Relaxed surfaces of SbPd6Ag5 (Pmmm)

Miller indices refer to the conventional cell with roughly a = 4.1 Å, b = 4.1 Å, c = 11.8 Å. A slab's termination, or an adsorbate's site, needn't be the most stable one. Unless it was free, the lattice is the bulk crystal's, which may come from another functional.

A (113) slab with O added as an adsorbate (Ag20OPd24Sb4), relaxed in RPBE with the first 24 atoms held:
49
Lattice="5.9052 0 0 -2.8432 14.8491 0 0 0 21.6121" pbc="T T F"
Ag 2.926 3.172 5.945
Ag 2.983 8.244 5.936
Pd 2.975 13.188 5.876
Pd 1.448 0.661 6.022
Pd 4.371 0.689 6.02
Ag -0.028 3.16 5.952
Ag 1.474 5.699 6.024
Ag -0.004 8.267 5.967
Sb 0.063 13.16 6.02
Pd 4.42 5.698 6.12
Pd -1.449 10.821 6.213
Pd 1.534 10.781 6.186
Ag -0.043 1.361 8.347
Pd 1.444 3.886 8.342
Pd 1.493 8.817 8.312
Pd -1.436 13.646 8.262
Pd 1.532 13.679 8.28
Ag 2.913 1.388 8.365
Ag 4.407 3.874 8.374
Ag -0.005 6.398 8.428
Ag 2.95 6.414 8.449
Pd -1.474 8.859 8.352
Pd 0.075 11.25 8.53
Sb 2.973 11.348 8.452
Sb 0.037 9.531 10.632
Pd 2.956 9.616 10.588
Ag 1.397 2.148 10.736
Ag 2.861 4.645 10.74
Pd -1.456 12.043 10.743
Ag 0.033 14.465 10.66
Ag 2.971 14.486 10.682
Pd 4.358 2.151 10.766
Ag -0.047 4.662 10.764
Pd 4.471 7.22 10.812
Pd 1.491 12.04 10.797
Pd 1.497 7.226 10.975
Pd 1.478 10.053 12.907
Pd -1.415 10.183 12.889
Pd 1.386 0.321 12.987
Pd 4.271 5.359 13.028
Ag 4.329 0.337 13.094
Ag -0.112 2.838 13.149
Ag 2.842 2.851 13.147
Sb 3.112 7.84 13.116
Ag 2.973 12.633 13.14
Pd 1.296 5.27 13.178
Ag 0.017 12.662 13.172
Pd -0.131 7.737 13.469
O 1.68 7.024 14.346

A (113) slab with O added as an adsorbate (Ag20OPd24Sb4), relaxed in RPBE with the first 24 atoms held:
49
Lattice="5.9052 0 0 -2.8432 14.8491 0 0 0 21.6121" pbc="T T F"
Ag 2.926 3.172 5.945
Ag 2.983 8.244 5.936
Pd 2.975 13.188 5.876
Pd 1.448 0.661 6.022
Pd 4.371 0.689 6.02
Ag -0.028 3.16 5.952
Ag 1.474 5.699 6.024
Ag -0.004 8.267 5.967
Sb 0.063 13.16 6.02
Pd 4.42 5.698 6.12
Pd -1.449 10.821 6.213
Pd 1.534 10.781 6.186
Ag -0.043 1.361 8.347
Pd 1.444 3.886 8.342
Pd 1.493 8.817 8.312
Pd -1.436 13.646 8.262
Pd 1.532 13.679 8.28
Ag 2.913 1.388 8.365
Ag 4.407 3.874 8.374
Ag -0.005 6.398 8.428
Ag 2.95 6.414 8.449
Pd -1.474 8.859 8.352
Pd 0.075 11.25 8.53
Sb 2.973 11.348 8.452
Pd 2.9 9.642 10.593
Ag 1.429 2.151 10.725
Sb 0.005 9.518 10.662
Pd -1.44 12.025 10.748
Ag 0.039 14.472 10.657
Ag 2.995 14.488 10.679
Pd 4.388 2.137 10.756
Ag 2.92 4.64 10.776
Ag -0.025 4.657 10.769
Pd 1.461 7.179 10.832
Pd 1.499 12.083 10.779
Pd 4.374 7.219 10.909
Pd -1.461 10.135 12.921
Pd 1.404 10.226 12.94
Pd 1.409 0.319 12.988
Ag 4.355 0.316 13.094
Ag -0.041 2.786 13.14
Pd 4.484 5.253 13.134
Sb 2.85 7.948 13.066
Ag 2.987 12.649 13.138
Ag 2.906 2.807 13.157
Pd 1.361 5.237 13.158
Pd 0.039 7.706 13.188
Ag -0.008 12.686 13.166
O 2.938 6.231 14.186

A (113) slab with O added as an adsorbate (Ag20OPd24Sb4), relaxed in RPBE with the first 24 atoms held:
49
Lattice="5.9052 0 0 -2.8432 14.8491 0 0 0 21.6121" pbc="T T F"
Ag 2.926 3.172 5.945
Ag 2.983 8.244 5.936
Pd 2.975 13.188 5.876
Pd 1.448 0.661 6.022
Pd 4.371 0.689 6.02
Ag -0.028 3.16 5.952
Ag 1.474 5.699 6.024
Ag -0.004 8.267 5.967
Sb 0.063 13.16 6.02
Pd 4.42 5.698 6.12
Pd -1.449 10.821 6.213
Pd 1.534 10.781 6.186
Ag -0.043 1.361 8.347
Pd 1.444 3.886 8.342
Pd 1.493 8.817 8.312
Pd -1.436 13.646 8.262
Pd 1.532 13.679 8.28
Ag 2.913 1.388 8.365
Ag 4.407 3.874 8.374
Ag -0.005 6.398 8.428
Ag 2.95 6.414 8.449
Pd -1.474 8.859 8.352
Pd 0.075 11.25 8.53
Sb 2.973 11.348 8.452
Pd 2.923 9.625 10.6
Ag 1.429 2.161 10.729
Sb 0.017 9.538 10.659
Pd -1.447 12.035 10.748
Ag 0.043 14.473 10.664
Ag 2.995 14.497 10.682
Pd 4.388 2.152 10.763
Ag -0.025 4.675 10.766
Ag 2.921 4.655 10.76
Pd 1.46 7.198 10.842
Pd 1.507 12.07 10.787
Pd 4.432 7.224 10.85
Pd -1.431 10.148 12.901
Pd 1.434 10.164 12.927
Pd 1.411 0.352 12.987
Sb 2.942 7.881 13.046
Ag 4.358 0.355 13.091
Ag -0.043 2.858 13.147
Pd 1.525 5.367 13.128
Pd 4.343 5.374 13.113
Ag 2.994 12.654 13.139
Ag 2.906 2.866 13.153
Ag 0.011 12.687 13.165
Pd 0.002 7.759 13.352
O -0.021 5.935 14.341
